Relaxed surfaces of SrCu2Ge2 (I4/mmm)

Miller indices refer to the conventional cell with roughly a = 4.2 Å, c = 10.2 Å. A slab's termination, or an adsorbate's site, needn't be the most stable one. Unless it was free, the lattice is the bulk crystal's, which may come from another functional.

A (103) slab (8 Cu, 8 Ge and 4 Sr atoms), relaxed in RPBE:
20
Lattice="4.3472 0 0 -2.1736 8.3389 0 0 0 24.8838" pbc="T T F"
Cu 2.174 1.509 8.091
Ge 0 7.408 8.251
Sr 2.174 5.002 8.36
Ge 0 2.568 8.487
Cu 0 0.096 8.824
Cu 0 6.386 10.543
Ge 0 3.932 10.736
Sr 2.174 1.511 11.11
Ge 2.174 7.386 11.265
Cu 2.174 4.872 11.69
Cu 0 3.148 13.194
Ge 0 0.633 13.618
Sr 0 6.508 13.774
Ge 2.174 4.088 14.148
Cu 2.174 1.633 14.341
Cu 2.174 7.923 16.06
Ge 2.174 5.452 16.397
Sr 0 3.017 16.524
Ge 2.174 0.612 16.633
Cu 0 6.51 16.792

A (103) slab with H2O added as an adsorbate (16 Cu, 16 Ge, 2 H, 1 O and 8 Sr atoms), relaxed in RPBE with the first 20 atoms held:
43
Lattice="2.1736 8.3389 0 -8.6944 0 0 0 0 24.8838" pbc="T T F"
Cu -6.521 1.509 6.841
Cu -2.174 1.509 6.841
Ge -4.347 7.408 7.001
Ge 0 7.408 7.001
Sr -6.521 5.002 7.11
Sr -2.174 5.002 7.11
Ge -4.347 2.568 7.237
Ge 0 2.568 7.237
Cu -4.347 0.096 7.574
Cu 0 0.096 7.574
Cu -4.347 6.386 9.293
Cu 0 6.386 9.293
Ge -4.347 3.932 9.486
Ge 0 3.932 9.486
Sr -6.521 1.511 9.86
Sr -2.174 1.511 9.86
Ge -6.521 7.386 10.015
Ge -2.174 7.386 10.015
Cu -6.521 4.872 10.44
Cu -2.174 4.872 10.44
Cu -4.339 3.115 11.938
Cu 0.006 3.109 11.951
Ge 0.016 0.606 12.346
Ge -4.331 0.615 12.371
Sr -4.337 6.479 12.517
Sr 0.007 6.478 12.517
Ge -6.515 4.05 12.889
Ge -2.163 4.055 12.891
Cu -6.518 1.599 13.111
Cu -2.141 1.605 13.104
Cu -6.513 7.896 14.773
Cu -2.168 7.875 14.8
Ge -6.509 5.419 15.119
Ge -2.165 5.408 15.133
Sr -4.341 2.981 15.258
Ge -6.495 0.557 15.383
Ge -2.181 0.561 15.371
Sr 0.01 2.991 15.396
Cu -4.34 6.466 15.536
Cu 0.011 6.471 15.529
H -7.953 1.468 17.93
H -0.788 1.498 17.932
O -0.012 2.09 17.953

A (103) slab with NH3 added as an adsorbate (16 Cu, 16 Ge, 3 H, 1 N and 8 Sr atoms), relaxed in RPBE with the first 20 atoms held:
44
Lattice="2.1736 8.3389 0 -8.6944 0 0 0 0 24.8838" pbc="T T F"
Cu -6.521 1.509 6.841
Cu -2.174 1.509 6.841
Ge -4.347 7.408 7.001
Ge 0 7.408 7.001
Sr -6.521 5.002 7.11
Sr -2.174 5.002 7.11
Ge -4.347 2.568 7.237
Ge 0 2.568 7.237
Cu -4.347 0.096 7.574
Cu 0 0.096 7.574
Cu -4.347 6.386 9.293
Cu 0 6.386 9.293
Ge -4.347 3.932 9.486
Ge 0 3.932 9.486
Sr -6.521 1.511 9.86
Sr -2.174 1.511 9.86
Ge -6.521 7.386 10.015
Ge -2.174 7.386 10.015
Cu -6.521 4.872 10.44
Cu -2.174 4.872 10.44
Cu -4.336 3.118 11.934
Cu 0.009 3.111 11.949
Ge -4.329 0.614 12.379
Ge 0.018 0.605 12.353
Sr -4.334 6.48 12.519
Sr 0.009 6.479 12.518
Ge -6.512 4.053 12.89
Ge -2.158 4.055 12.892
Cu -6.515 1.601 13.102
Cu -2.14 1.603 13.102
Cu -6.508 7.893 14.796
Cu -2.161 7.875 14.818
Ge -6.504 5.416 15.13
Ge -2.16 5.406 15.143
Sr -4.336 2.978 15.228
Ge -6.495 0.557 15.383
Ge -2.169 0.564 15.382
Sr 0.016 2.976 15.383
Cu -4.335 6.464 15.541
Cu 0.015 6.472 15.528
N 0.005 3.103 18.148
H 0.859 3.528 18.517
H -0.768 3.688 18.477
H -0.095 2.194 18.609

A (103) slab with NH3 added as an adsorbate (16 Cu, 16 Ge, 3 H, 1 N and 8 Sr atoms), relaxed in RPBE with the first 20 atoms held:
44
Lattice="2.1736 8.3389 0 -8.6944 0 0 0 0 24.8838" pbc="T T F"
Cu -6.521 1.509 6.841
Cu -2.174 1.509 6.841
Ge -4.347 7.408 7.001
Ge 0 7.408 7.001
Sr -6.521 5.002 7.11
Sr -2.174 5.002 7.11
Ge -4.347 2.568 7.237
Ge 0 2.568 7.237
Cu -4.347 0.096 7.574
Cu 0 0.096 7.574
Cu -4.347 6.386 9.293
Cu 0 6.386 9.293
Ge -4.347 3.932 9.486
Ge 0 3.932 9.486
Sr -6.521 1.511 9.86
Sr -2.174 1.511 9.86
Ge -6.521 7.386 10.015
Ge -2.174 7.386 10.015
Cu -6.521 4.872 10.44
Cu -2.174 4.872 10.44
Cu -4.344 3.126 11.925
Cu 0.015 3.113 11.931
Ge 0.02 0.598 12.35
Ge -4.329 0.613 12.365
Sr 0.005 6.482 12.514
Sr -4.33 6.484 12.606
Ge -2.156 4.04 12.879
Ge -6.517 4.073 12.88
Cu -6.508 1.623 13.055
Cu -2.143 1.578 13.118
Cu -6.525 7.89 14.808
Cu -2.146 7.885 14.815
Ge -6.499 5.417 15.121
Ge -2.165 5.41 15.114
Sr -4.337 2.974 15.211
Sr 0.015 2.984 15.238
Ge -6.506 0.567 15.311
Ge -2.16 0.572 15.429
Cu 0.012 6.463 15.53
Cu -4.331 6.482 15.766
N -4.332 6.566 17.988
H -4.314 7.545 18.282
H -5.168 6.139 18.393
H -3.513 6.108 18.394
